Relaxed structures from a DFT study of interstitial H in amorphous In-Ga-Sn oxide (In:Ga:Sn = 4:1:1)

They can include metastable forms and reference structures, such as a clean host or a free molecule. Learned potentials proposed many of the starting structures, and made any amorphous part.

A periodic cell (Ga10HIn40O95Sn10, charge +1), relaxed in r2SCAN:
156
Lattice="12.6577 0 0 0 12.6577 0 0 0 12.6577" pbc="T T T"
O 5.4 1.879 0.073
O 2.661 3.724 0.093
Ga 3.069 11.967 0.49
O 2.693 1.097 0.596
O 0.933 7.213 0.594
Sn 1.057 2.366 0.663
In 7.111 0.736 0.834
O 1.511 10.963 0.831
O 11.244 11.038 0.818
O 12.273 1.026 1.024
O 12.577 4.057 1.033
O 10.028 8.074 0.988
O 4.048 8.669 0.953
O 6.618 6.61 1.104
Sn 3.977 2.712 1.246
O 9.108 0.053 1.251
Ga 11.792 7.432 1.276
In 7.036 4.441 1.44
In 1.952 8.907 1.403
In 9.277 10.514 1.375
O 10.032 2.64 1.583
O 4.914 4.476 1.588
In 4.53 6.583 1.648
O 7.409 9.417 1.564
O 4.348 11.465 1.669
O 7.402 2.526 2.016
In 8.285 7.494 2.038
Sn 12.64 11.96 1.963
O 12.585 8.954 2.142
O 8.72 5.356 2.328
In 5.397 9.597 2.305
O 2.041 2.965 2.42
In 1.204 5.046 2.448
In 10.658 4.315 2.491
O 11.823 6.095 2.562
O 2.737 6.399 2.743
O 6.607 0.077 2.793
O 4.505 1.756 2.949
In 9.857 1.089 2.959
O 1.58 12.545 3.125
Ga 4.832 12.409 3.156
O 2.707 9.3 3.41
O 5.138 7.78 3.494
O 9.182 10.438 3.507
O 11.466 12.516 3.6
In 6.627 2.111 3.852
Ga 12.442 8.77 3.909
O 5.48 10.753 4.04
In 2.502 1.709 4.061
O 8.102 7.468 4.139
O 11.069 2.446 4.191
O 6.401 4.313 4.172
O 10.788 8.066 4.281
In 7.501 11.412 4.339
O 8.414 0.821 4.449
O 0.479 4.683 4.358
In 2.32 11.048 4.394
In 3.05 7.54 4.522
O 10.098 4.859 4.575
In 8.126 5.396 4.641
O 0.262 10.383 4.57
O 3.776 0.045 4.698
Ga 9.287 9.058 4.791
In 11.736 6.14 4.883
O 0.837 7.604 4.957
Ga 11.879 0.929 5.152
O 3.021 3.377 5.25
In 6.261 7.901 5.329
In 4.752 4.38 5.449
O 0.957 1.597 5.605
O 7.615 9.547 5.573
Ga 10.363 3.262 5.736
O 4.404 6.465 5.8
O 6.115 1.907 5.872
In 1.09 3.768 6.138
Ga 11.991 10.585 6.089
O 8.508 3.359 6.175
O 10.237 10.019 6.247
In 5 0.206 6.439
O 2.495 11.139 6.438
O 7.012 12.059 6.385
In 8.213 1.21 6.517
O 10.465 1.421 6.473
O 7.336 6.199 6.567
O 12.243 12.274 6.587
O 11.641 4.172 6.682
O 11.42 7.095 6.792
O 2.666 8.325 6.884
O 1.323 5.813 7.006
O 5.332 8.852 7.033
Sn 0.731 7.736 7.104
In 1.562 0.205 7.4
O 5.132 4.147 7.479
O 12.51 9.494 7.529
O 3.532 1.059 7.618
In 7.206 4.197 7.587
In 6.91 10.313 7.586
Sn 3.497 9.973 7.795
In 4.266 6.991 7.922
In 10.968 5.582 8.111
O 8.444 8.97 8.129
Sn 10.472 9.276 8.149
O 4.96 11.367 8.076
O 1.77 3.454 8.169
In 10.865 0.332 8.325
O 8.784 0.792 8.502
In 3.714 2.923 8.565
O 9.005 5.135 8.568
In 8.15 7.039 8.595
O 0.117 1.047 8.705
Sn 1.35 5.272 8.96
O 2.333 11.233 8.993
O 10.709 10.995 9.111
O 3.308 5.66 9.197
O 0.761 7.295 9.156
O 6.104 6.898 9.266
O 10.367 7.605 9.251
O 3.954 8.718 9.325
O 7.319 3.365 9.476
O 12.133 4.708 9.487
H 5.924 7.832 9.51
O 7.461 11.017 9.56
In 4.101 12.502 9.774
O 5.933 0.942 9.9
O 2.717 1.335 10.128
Sn 7.918 0.222 10.248
Ga 0.914 1.166 10.342
O 4.515 3.541 10.379
In 8.712 4.429 10.623
In 1.498 10.631 10.819
O 9.998 0.258 10.893
O 8.45 6.616 10.883
Sn 6.16 2.682 11.014
O 1.366 5.544 11.073
O 12.057 9.185 11.119
O 0.276 12.206 11.097
Sn 0.593 7.496 11.214
In 3.405 5.014 11.297
O 6.281 8.787 11.306
Ga 7.413 10.209 11.259
In 11.063 11.128 11.298
O 0.313 2.496 11.448
In 10.051 7.969 11.398
In 4.185 8.879 11.434
O 2.095 8.812 11.534
O 3.587 11.205 11.488
O 7.938 1.782 11.646
O 10.257 3.57 11.554
In 12.121 4.475 11.59
In 6.511 6.634 11.642
O 9.205 9.894 11.732
O 6.942 4.456 11.929
O 11.516 6.545 11.927
O 4.437 6.635 11.994
O 7.14 11.875 11.985
In 10.166 1.632 12.462

A periodic cell (Ga10HIn40O95Sn10, charge +1), relaxed in HSE06:
156
Lattice="12.6577 0 0 0 12.6577 0 0 0 12.6577" pbc="T T T"
O 5.427 1.921 0.081
O 2.705 3.715 0.082
Ga 3.065 11.969 0.493
O 2.714 1.102 0.594
Sn 1.089 2.381 0.641
O 0.911 7.267 0.564
In 7.114 0.757 0.84
O 11.24 11.053 0.839
O 1.509 10.97 0.857
O 12.318 1.039 0.996
O 12.626 4.065 1.006
O 10.028 8.019 0.978
O 4.02 8.656 0.953
O 6.609 6.616 1.104
O 9.1 0.072 1.27
Sn 3.992 2.718 1.252
Ga 11.794 7.42 1.285
In 7.025 4.441 1.428
In 1.93 8.923 1.417
In 9.266 10.547 1.38
O 10.073 2.636 1.591
O 4.921 4.479 1.622
In 4.517 6.576 1.645
O 7.416 9.418 1.562
O 4.344 11.451 1.662
O 7.413 2.543 2.034
In 8.279 7.496 2.027
Sn 12.644 11.996 1.952
O 12.577 8.923 2.171
O 8.692 5.353 2.332
In 5.399 9.585 2.281
O 2.054 2.959 2.413
In 10.612 4.328 2.502
In 1.198 5.006 2.483
O 11.813 6.063 2.557
O 2.722 6.377 2.736
O 6.603 0.094 2.787
O 4.505 1.754 2.943
In 9.852 1.096 2.971
Ga 4.839 12.395 3.143
O 1.571 12.545 3.138
O 2.681 9.297 3.423
O 5.12 7.785 3.487
O 9.167 10.436 3.504
O 11.476 12.54 3.581
In 6.622 2.11 3.855
Ga 12.434 8.761 3.933
O 5.51 10.741 4.001
In 2.515 1.709 4.059
O 8.08 7.469 4.121
O 11.047 2.443 4.205
O 6.401 4.297 4.233
O 10.782 8.057 4.306
In 7.499 11.413 4.338
O 0.469 4.688 4.383
In 2.294 11.047 4.394
O 8.413 0.804 4.451
In 3.034 7.529 4.5
O 10.07 4.855 4.589
In 8.107 5.415 4.641
O 0.249 10.371 4.592
O 3.783 0.027 4.676
Ga 9.282 9.062 4.791
In 11.721 6.129 4.885
O 0.837 7.599 4.973
Ga 11.886 0.931 5.146
O 3.015 3.395 5.228
In 6.248 7.925 5.314
In 4.733 4.406 5.464
O 0.962 1.603 5.593
O 7.614 9.536 5.569
Ga 10.347 3.242 5.75
O 4.384 6.486 5.806
O 6.133 1.85 5.856
In 1.093 3.765 6.149
Ga 11.986 10.578 6.11
O 8.512 3.318 6.227
O 10.234 10.013 6.258
In 4.992 0.193 6.422
O 2.508 11.149 6.427
O 7.007 12.034 6.385
In 8.206 1.183 6.521
O 10.46 1.384 6.466
O 7.34 6.194 6.567
O 12.263 12.27 6.578
O 11.636 4.127 6.695
O 11.435 7.04 6.792
O 2.644 8.339 6.926
O 1.322 5.81 7.015
O 5.318 8.878 7.011
Sn 0.718 7.723 7.11
In 1.571 0.208 7.393
O 5.154 4.09 7.459
O 12.476 9.464 7.533
O 3.526 1.071 7.573
In 7.216 4.204 7.591
In 6.899 10.314 7.594
Sn 3.492 9.988 7.79
In 4.258 7.041 7.928
In 10.978 5.543 8.106
O 8.426 8.983 8.132
O 4.95 11.382 8.074
O 1.8 3.478 8.168
Sn 10.447 9.302 8.165
In 10.872 0.328 8.303
O 8.791 0.77 8.512
In 3.724 2.905 8.552
O 9.016 5.154 8.58
In 8.164 7.049 8.593
O 0.121 1.025 8.7
Sn 1.374 5.288 8.96
O 2.338 11.234 8.974
O 10.709 11.011 9.113
O 3.326 5.69 9.187
O 0.759 7.294 9.155
O 10.343 7.629 9.236
O 6.122 6.931 9.255
O 3.985 8.753 9.322
O 7.324 3.395 9.488
O 12.165 4.718 9.481
H 5.941 7.855 9.512
O 7.444 11.021 9.579
In 4.121 12.494 9.78
O 5.944 0.939 9.927
O 2.72 1.302 10.089
Sn 7.926 0.215 10.262
Ga 0.919 1.157 10.333
O 4.516 3.528 10.362
In 8.714 4.45 10.631
In 1.524 10.646 10.791
O 9.983 0.242 10.941
O 8.448 6.623 10.891
Sn 6.168 2.692 11.006
O 1.39 5.559 11.063
O 12.015 9.171 11.122
O 0.283 12.187 11.081
Sn 0.578 7.504 11.199
In 3.416 5.01 11.278
O 6.263 8.798 11.334
Ga 7.41 10.213 11.278
In 11.069 11.125 11.313
O 0.361 2.507 11.428
In 10.061 7.967 11.4
In 4.168 8.852 11.433
O 10.264 3.577 11.54
O 2.082 8.825 11.481
O 3.575 11.218 11.485
O 7.938 1.787 11.644
In 12.139 4.47 11.576
In 6.518 6.652 11.649
O 9.2 9.887 11.751
O 6.944 4.465 11.93
O 11.525 6.528 11.884
O 4.447 6.621 11.989
O 7.158 11.885 12.001
In 10.131 1.654 12.459

A periodic cell (Ga10HIn40O95Sn10, charge +1), relaxed in r2SCAN:
156
Lattice="12.6577 0 0 0 12.6577 0 0 0 12.6577" pbc="T T T"
O 5.39 1.841 0.065
O 2.624 3.67 0.102
Ga 3.1 11.939 0.49
O 2.683 1.063 0.61
O 1.005 7.33 0.557
Sn 1.039 2.347 0.689
In 7.106 0.719 0.848
O 1.539 10.92 0.8
O 11.254 11.034 0.824
O 4.057 8.664 0.911
O 12.267 1.004 1.044
O 6.581 6.588 1.046
O 12.583 4.06 1.061
O 10.066 8.128 1.05
Sn 3.971 2.674 1.235
O 9.109 0.055 1.283
Ga 11.854 7.471 1.282
In 7.002 4.438 1.428
In 9.291 10.511 1.393
O 4.868 4.467 1.531
In 2.016 8.918 1.507
O 7.408 9.422 1.548
O 10.05 2.637 1.618
In 4.511 6.588 1.639
O 4.359 11.442 1.697
O 7.383 2.521 1.998
In 8.261 7.476 1.965
Sn 12.643 11.935 1.976
O 12.626 8.98 2.187
O 8.714 5.358 2.257
In 5.403 9.576 2.294
O 2.039 2.947 2.438
In 10.656 4.372 2.425
In 1.224 5.034 2.501
O 11.869 6.124 2.555
O 6.607 0.064 2.822
O 2.727 6.436 2.788
O 4.501 1.736 2.949
In 9.87 1.099 2.994
O 1.589 12.521 3.121
Ga 4.829 12.397 3.178
O 5.142 7.755 3.478
O 2.766 9.319 3.482
O 9.187 10.453 3.52
O 11.475 12.511 3.62
In 6.617 2.113 3.841
Ga 12.424 8.743 3.944
In 2.514 1.711 4.081
O 6.377 4.311 4.093
O 8.127 7.462 4.068
O 5.503 10.733 4.065
O 11.07 2.426 4.25
O 10.776 8.044 4.307
O 0.448 4.65 4.366
In 2.282 11.058 4.441
In 7.534 11.444 4.357
O 8.403 0.886 4.485
O 10.087 4.834 4.508
In 8.119 5.364 4.61
In 3.058 7.563 4.627
O 0.254 10.357 4.606
O 3.786 0.037 4.717
Ga 9.276 9.042 4.776
In 11.71 6.11 4.926
O 0.795 7.547 4.958
Ga 11.863 0.945 5.185
O 3.036 3.409 5.245
In 6.321 7.807 5.269
In 4.803 4.363 5.466
H 5.174 9.981 5.527
O 0.966 1.599 5.623
O 7.614 9.528 5.57
Ga 10.33 3.29 5.757
O 6.058 1.979 5.868
O 4.466 6.508 5.899
In 1.091 3.777 6.136
Ga 11.972 10.601 6.108
O 10.214 10.039 6.241
O 8.477 3.468 6.265
O 5.119 9.393 6.346
O 7.261 6.192 6.417
O 7.004 12.122 6.372
In 4.989 0.25 6.471
O 10.437 1.48 6.537
O 2.456 11.217 6.472
In 8.171 1.332 6.563
O 12.202 12.296 6.598
O 11.604 4.274 6.653
O 11.372 7.148 6.835
O 2.578 8.397 6.765
O 1.302 5.805 7.018
Sn 0.712 7.739 7.107
In 1.54 0.247 7.419
O 5.059 4.258 7.533
O 12.483 9.504 7.546
O 3.52 1.089 7.636
In 6.947 10.412 7.59
In 7.169 4.43 7.735
Sn 3.473 9.942 7.736
In 10.919 5.629 8.136
In 4.521 6.609 8.095
O 8.392 8.959 8.067
Sn 10.446 9.278 8.129
O 4.966 11.355 8.089
O 1.708 3.422 8.17
In 10.83 0.331 8.343
O 8.741 0.724 8.499
In 3.658 2.93 8.617
O 8.976 5.263 8.65
O 0.093 1.027 8.735
Sn 1.265 5.238 8.966
In 8.136 7.181 8.959
O 4.288 8.577 9.023
O 2.381 11.142 9.032
O 0.669 7.248 9.143
O 10.679 10.987 9.118
O 3.214 5.56 9.273
O 6.287 6.303 9.271
O 10.322 7.696 9.348
O 7.376 3.283 9.464
O 12.049 4.684 9.505
O 7.469 10.987 9.593
In 4.095 12.464 9.785
O 5.93 0.905 9.913
O 2.697 1.307 10.124
Sn 7.914 0.197 10.27
Ga 0.895 1.156 10.371
O 4.516 3.518 10.405
In 8.71 4.411 10.645
O 10.003 0.265 10.9
In 1.502 10.611 10.878
Sn 6.17 2.652 11.004
O 1.309 5.519 11.089
O 8.505 6.615 11.077
O 0.284 12.197 11.119
Sn 0.621 7.502 11.199
O 2.209 8.728 11.194
O 12.134 9.222 11.174
In 3.35 4.965 11.339
O 6.322 8.725 11.291
In 4.248 8.792 11.293
Ga 7.406 10.18 11.302
In 11.07 11.135 11.295
O 0.293 2.488 11.471
In 6.447 6.536 11.541
In 10.091 8.003 11.502
O 3.621 11.173 11.496
O 10.24 3.578 11.625
In 12.101 4.477 11.622
O 7.938 1.749 11.669
O 9.215 9.916 11.763
O 6.939 4.404 11.92
O 4.388 6.614 11.954
O 11.554 6.575 11.996
O 7.134 11.851 12.011
In 10.149 1.621 12.494

A periodic cell (Ga10HIn40O95Sn10, charge +1), relaxed in HSE06:
156
Lattice="12.6577 0 0 0 12.6577 0 0 0 12.6577" pbc="T T T"
O 5.413 1.883 0.073
O 2.666 3.672 0.099
O 0.999 7.361 0.544
Ga 3.089 11.944 0.493
O 2.703 1.075 0.613
Sn 1.07 2.366 0.672
O 1.532 10.937 0.843
O 11.249 11.052 0.846
In 7.105 0.737 0.853
O 4.039 8.644 0.929
O 12.308 1.023 1.018
O 12.62 4.066 1.045
O 6.58 6.59 1.047
O 10.067 8.086 1.039
Sn 3.986 2.684 1.244
O 9.096 0.069 1.298
Ga 11.858 7.453 1.28
In 6.997 4.433 1.411
In 9.282 10.537 1.399
In 1.999 8.935 1.516
O 7.415 9.421 1.549
O 10.075 2.635 1.619
O 4.881 4.472 1.562
In 4.508 6.584 1.657
O 4.349 11.429 1.692
O 7.385 2.531 2.017
In 8.261 7.475 1.954
Sn 12.647 11.976 1.966
O 12.619 8.942 2.201
O 8.694 5.346 2.266
In 5.408 9.569 2.282
O 2.052 2.948 2.434
In 10.633 4.37 2.438
In 1.223 5.009 2.531
O 11.853 6.095 2.548
O 6.598 0.071 2.815
O 2.731 6.403 2.812
O 4.5 1.736 2.944
In 9.855 1.101 2.998
O 1.574 12.531 3.144
Ga 4.828 12.385 3.167
O 5.132 7.762 3.481
O 2.727 9.318 3.497
O 9.164 10.455 3.521
O 11.476 12.529 3.596
In 6.605 2.108 3.849
O 8.116 7.457 4.046
Ga 12.416 8.744 3.955
O 5.516 10.725 4.043
In 2.526 1.716 4.081
O 6.371 4.289 4.145
O 11.05 2.416 4.246
O 10.768 8.052 4.332
O 0.435 4.653 4.385
In 2.253 11.061 4.446
In 7.522 11.442 4.357
O 8.392 0.873 4.48
O 10.072 4.831 4.526
In 8.107 5.371 4.586
In 3.034 7.57 4.632
O 0.236 10.351 4.623
O 3.791 0.029 4.7
Ga 9.264 9.046 4.777
In 11.699 6.112 4.91
O 0.778 7.54 4.964
Ga 11.87 0.939 5.169
O 3.036 3.423 5.236
In 6.318 7.809 5.258
In 4.781 4.406 5.475
H 5.171 9.976 5.529
O 0.968 1.606 5.61
O 7.605 9.507 5.568
Ga 10.315 3.258 5.754
O 6.081 1.92 5.869
O 4.446 6.529 5.916
In 1.093 3.776 6.144
Ga 11.957 10.593 6.124
O 8.485 3.43 6.301
O 5.112 9.395 6.343
O 10.197 10.043 6.259
O 7.246 6.174 6.384
O 7.004 12.093 6.375
In 4.981 0.231 6.458
O 10.423 1.43 6.511
O 2.473 11.237 6.465
In 8.164 1.301 6.564
O 12.223 12.291 6.584
O 11.608 4.176 6.671
O 2.53 8.431 6.749
O 11.387 7.064 6.829
O 1.296 5.803 7.027
Sn 0.689 7.725 7.111
In 1.55 0.261 7.403
O 5.083 4.249 7.523
O 12.431 9.468 7.544
O 3.522 1.105 7.596
In 6.933 10.411 7.603
In 7.186 4.429 7.72
Sn 3.465 9.938 7.722
In 10.928 5.541 8.098
In 4.548 6.618 8.11
O 8.367 8.97 8.082
O 4.957 11.355 8.084
O 1.736 3.449 8.171
Sn 10.409 9.324 8.156
In 10.84 0.335 8.312
O 8.755 0.732 8.515
In 3.67 2.922 8.599
O 0.1 1.007 8.728
O 8.989 5.274 8.65
Sn 1.291 5.26 8.968
In 8.167 7.186 8.969
O 4.275 8.577 9.007
O 2.394 11.125 9.016
O 0.699 7.261 9.146
O 10.68 11.02 9.127
O 3.235 5.574 9.27
O 6.309 6.341 9.269
O 10.305 7.745 9.351
O 7.373 3.318 9.473
O 12.082 4.713 9.506
O 7.466 10.998 9.606
In 4.105 12.452 9.786
O 5.938 0.902 9.936
O 2.7 1.275 10.082
Sn 7.925 0.199 10.281
Ga 0.902 1.149 10.362
O 4.512 3.501 10.391
In 8.709 4.427 10.649
In 1.513 10.613 10.841
O 9.988 0.255 10.95
Sn 6.174 2.659 10.994
O 1.332 5.534 11.083
O 8.511 6.623 11.078
O 0.296 12.184 11.108
Sn 0.623 7.511 11.193
O 2.207 8.741 11.19
O 12.133 9.228 11.172
In 3.364 4.961 11.325
O 6.301 8.747 11.312
In 4.236 8.76 11.294
Ga 7.407 10.191 11.315
In 11.08 11.145 11.318
O 0.347 2.507 11.453
In 6.46 6.555 11.547
In 10.106 8.01 11.503
O 3.596 11.192 11.495
O 10.253 3.587 11.596
In 12.122 4.479 11.614
O 7.935 1.76 11.665
O 9.216 9.914 11.778
O 6.94 4.415 11.916
O 4.404 6.603 11.947
O 11.57 6.576 11.971
O 7.149 11.866 12.02
In 10.114 1.648 12.489

A periodic cell (Ga10HIn40O95Sn10, charge -1), relaxed in r2SCAN:
156
Lattice="12.6577 0 0 0 12.6577 0 0 0 12.6577" pbc="T T T"
O 5.359 1.848 0.003
O 2.652 3.665 0.058
Ga 3.268 11.945 0.515
O 1.019 7.166 0.637
O 2.704 1.044 0.663
Sn 1.065 2.345 0.668
In 6.875 0.536 0.875
O 1.642 11.019 0.943
O 11.274 11.086 0.853
O 12.272 1.045 1.045
O 12.575 4.04 1.044
O 6.622 6.562 1.034
O 10.072 8.06 1.024
O 4.082 8.729 0.956
Sn 3.977 2.683 1.224
O 4.969 11.688 1.229
O 8.973 0.021 1.273
Ga 11.835 7.376 1.285
In 7.035 4.368 1.406
In 1.974 8.924 1.417
In 9.318 10.516 1.393
O 4.909 4.458 1.488
O 7.493 9.37 1.458
O 9.978 2.638 1.583
In 4.555 6.576 1.656
O 7.306 2.422 1.962
In 8.3 7.421 1.965
Sn 12.638 12.023 2.032
O 12.585 8.921 2.107
In 5.539 9.59 2.203
O 8.708 5.285 2.317
O 2.037 2.98 2.424
In 1.212 5.034 2.475
In 10.695 4.252 2.563
O 11.826 6.064 2.582
H 3.3 11.516 2.734
O 2.8 6.31 2.804
O 4.468 1.738 2.926
O 6.543 0.093 2.981
In 9.741 1.102 2.959
Ga 4.738 12.276 3.117
O 1.359 0.045 3.356
O 5.174 7.771 3.447
O 2.55 9.189 3.474
O 9.14 10.459 3.505
O 11.347 12.56 3.617
In 6.545 2.087 3.849
Ga 12.502 8.755 3.884
O 5.465 10.652 3.972
In 2.526 1.743 4.096
O 6.354 4.279 4.087
O 8.133 7.491 4.064
O 11.003 2.526 4.176
O 10.823 8.092 4.291
In 2.35 11.079 4.342
O 0.445 4.688 4.379
In 7.473 11.43 4.396
O 8.397 0.883 4.515
O 0.24 10.416 4.48
O 10.062 4.915 4.597
In 8.074 5.385 4.589
In 3.053 7.505 4.57
Ga 9.275 9.049 4.747
O 3.822 0.12 4.787
In 11.708 6.166 4.936
O 0.798 7.571 4.99
Ga 11.86 0.993 5.118
O 3.019 3.421 5.279
In 6.261 7.884 5.303
In 4.776 4.413 5.46
O 7.598 9.548 5.548
O 0.921 1.668 5.652
Ga 10.312 3.324 5.769
O 4.399 6.478 5.844
O 6.108 1.951 5.909
Ga 11.967 10.612 5.997
In 1.071 3.799 6.162
O 10.225 10.049 6.204
O 8.483 3.452 6.288
O 7.214 6.173 6.38
O 2.462 11.119 6.408
O 7.011 12.077 6.421
In 5.014 0.248 6.481
O 10.479 1.497 6.478
O 12.214 12.293 6.536
In 8.162 1.322 6.565
O 11.598 4.279 6.681
O 2.665 8.336 6.85
O 11.378 7.213 6.873
O 1.24 5.837 7.034
Sn 0.748 7.783 7.121
O 5.369 8.82 7.061
In 1.546 0.184 7.356
O 5.094 4.146 7.485
O 12.528 9.555 7.466
In 6.918 10.291 7.577
O 3.513 1.051 7.674
In 7.149 4.433 7.699
Sn 3.485 9.947 7.776
O 8.486 8.923 8.001
In 10.938 5.657 8.146
In 4.52 6.971 8.081
Sn 10.506 9.251 8.083
O 4.945 11.343 8.063
O 1.741 3.486 8.201
In 10.871 0.296 8.269
O 8.8 0.731 8.483
In 3.691 2.946 8.56
O 8.978 5.282 8.616
O 0.123 1 8.703
In 8.135 7.191 8.929
Sn 1.349 5.318 8.979
O 2.318 11.21 8.977
O 10.733 10.964 9.095
O 3.308 5.675 9.219
O 0.771 7.347 9.191
O 6.253 6.405 9.267
O 10.371 7.688 9.349
O 3.924 8.697 9.322
O 7.386 3.303 9.442
O 12.114 4.77 9.51
O 7.505 10.941 9.539
In 4.083 12.504 9.738
O 5.946 0.902 9.854
Sn 7.925 0.168 10.227
O 2.716 1.33 10.177
Ga 0.912 1.154 10.343
O 4.542 3.533 10.36
In 8.713 4.436 10.613
In 1.542 10.643 10.845
O 9.988 0.231 10.908
Sn 6.186 2.646 10.973
O 1.371 5.535 11.085
O 8.51 6.627 11.051
O 0.292 12.195 11.117
O 12.111 9.189 11.217
In 3.412 4.984 11.304
Sn 0.647 7.494 11.263
O 6.319 8.735 11.293
Ga 7.445 10.154 11.262
In 11.09 11.133 11.296
O 0.337 2.497 11.441
In 4.229 8.876 11.408
O 3.602 11.188 11.448
O 10.244 3.548 11.543
In 6.445 6.561 11.529
In 10.121 7.996 11.482
O 7.908 1.715 11.638
In 12.114 4.449 11.606
O 2.131 8.826 11.585
O 9.25 9.91 11.748
O 6.953 4.408 11.896
O 7.159 11.829 11.924
O 11.572 6.54 11.99
O 4.388 6.641 12.011
In 9.98 1.621 12.472

A periodic cell (Ga10HIn40O95Sn10, charge -1), relaxed in HSE06:
156
Lattice="12.6577 0 0 0 12.6577 0 0 0 12.6577" pbc="T T T"
O 5.391 1.888 0.019
O 2.696 3.671 0.058
Ga 3.262 11.957 0.509
Sn 1.101 2.367 0.647
O 1.003 7.22 0.608
O 2.729 1.063 0.657
In 6.872 0.552 0.891
O 11.269 11.104 0.875
O 12.334 1.057 1.022
O 12.62 4.05 1.02
O 6.623 6.568 1.03
O 10.069 8.01 1.009
O 4.058 8.724 0.96
O 1.642 11.03 0.963
Sn 3.995 2.694 1.235
O 4.948 11.69 1.237
O 8.959 0.034 1.291
Ga 11.838 7.363 1.283
In 7.029 4.367 1.389
In 1.954 8.943 1.43
In 9.308 10.546 1.404
O 4.923 4.464 1.53
O 7.502 9.376 1.476
O 10.021 2.624 1.583
In 4.549 6.572 1.658
O 7.32 2.437 1.984
In 8.296 7.422 1.956
Sn 12.652 12.055 2.018
O 12.575 8.897 2.128
In 5.537 9.577 2.183
O 8.686 5.272 2.326
O 2.049 2.977 2.421
In 1.207 5 2.508
In 10.663 4.252 2.579
O 11.817 6.034 2.571
O 2.787 6.294 2.797
H 3.303 11.462 2.756
O 4.47 1.75 2.927
O 6.535 0.101 2.982
In 9.739 1.101 2.964
Ga 4.741 12.255 3.122
O 1.37 0.038 3.355
O 5.166 7.767 3.44
O 2.521 9.175 3.486
O 9.134 10.46 3.512
O 11.367 12.584 3.593
In 6.537 2.084 3.857
Ga 12.499 8.755 3.901
O 5.496 10.636 3.942
O 8.125 7.485 4.044
In 2.54 1.741 4.092
O 6.352 4.259 4.146
O 10.986 2.525 4.174
O 10.82 8.091 4.308
In 2.332 11.073 4.343
O 0.435 4.692 4.402
In 7.469 11.421 4.392
O 8.4 0.857 4.51
O 0.234 10.404 4.514
O 10.047 4.912 4.616
In 8.064 5.396 4.57
In 3.031 7.492 4.556
Ga 9.268 9.046 4.747
O 3.836 0.12 4.776
In 11.697 6.165 4.924
O 0.794 7.564 4.999
Ga 11.869 0.985 5.11
O 3.014 3.43 5.268
In 6.253 7.886 5.293
In 4.752 4.446 5.466
O 7.596 9.524 5.548
O 0.926 1.666 5.642
Ga 10.307 3.298 5.77
O 4.376 6.498 5.844
O 6.139 1.897 5.91
Ga 11.963 10.596 6.027
In 1.071 3.793 6.172
O 10.22 10.035 6.224
O 8.496 3.404 6.316
O 7.207 6.161 6.362
O 2.478 11.137 6.398
O 7.008 12.043 6.417
In 5.013 0.236 6.473
O 10.478 1.454 6.456
O 12.232 12.282 6.535
In 8.167 1.281 6.558
O 11.602 4.201 6.703
O 11.396 7.136 6.858
O 2.631 8.356 6.873
O 1.243 5.828 7.043
O 5.354 8.832 7.045
Sn 0.73 7.762 7.126
In 1.556 0.19 7.352
O 5.121 4.111 7.462
O 12.486 9.515 7.483
In 6.901 10.284 7.584
O 3.518 1.06 7.655
In 7.169 4.41 7.668
Sn 3.472 9.955 7.769
O 8.462 8.943 8.037
In 10.951 5.598 8.126
In 4.528 7.016 8.1
Sn 10.473 9.287 8.114
O 4.932 11.348 8.056
In 10.881 0.298 8.246
O 1.773 3.506 8.201
O 8.81 0.728 8.492
In 3.709 2.945 8.539
O 8.988 5.283 8.609
O 0.125 0.988 8.698
In 8.155 7.183 8.918
Sn 1.371 5.33 8.98
O 2.319 11.212 8.956
O 10.726 10.993 9.101
O 3.326 5.699 9.21
O 0.775 7.344 9.191
O 6.256 6.471 9.277
O 10.356 7.709 9.334
O 3.945 8.733 9.32
O 7.37 3.344 9.447
O 12.143 4.784 9.507
O 7.481 10.958 9.555
In 4.094 12.504 9.731
O 5.95 0.907 9.874
Sn 7.928 0.173 10.235
O 2.709 1.293 10.157
Ga 0.909 1.148 10.338
O 4.528 3.517 10.351
In 8.703 4.453 10.611
In 1.56 10.661 10.814
O 9.967 0.222 10.954
Sn 6.183 2.659 10.965
O 8.509 6.634 11.039
O 1.392 5.553 11.077
O 0.288 12.178 11.098
Sn 0.635 7.506 11.249
O 12.072 9.179 11.216
In 3.421 4.989 11.288
O 6.295 8.767 11.345
Ga 7.439 10.172 11.278
In 11.087 11.136 11.318
O 0.373 2.512 11.426
In 4.209 8.869 11.412
O 3.592 11.204 11.443
O 10.243 3.567 11.527
In 6.452 6.594 11.529
In 10.127 7.996 11.478
O 2.115 8.845 11.537
O 7.907 1.737 11.615
In 12.126 4.45 11.595
O 9.243 9.906 11.762
O 6.948 4.422 11.893
O 7.17 11.853 11.939
O 11.581 6.533 11.961
O 4.398 6.633 12.013
In 9.939 1.653 12.459
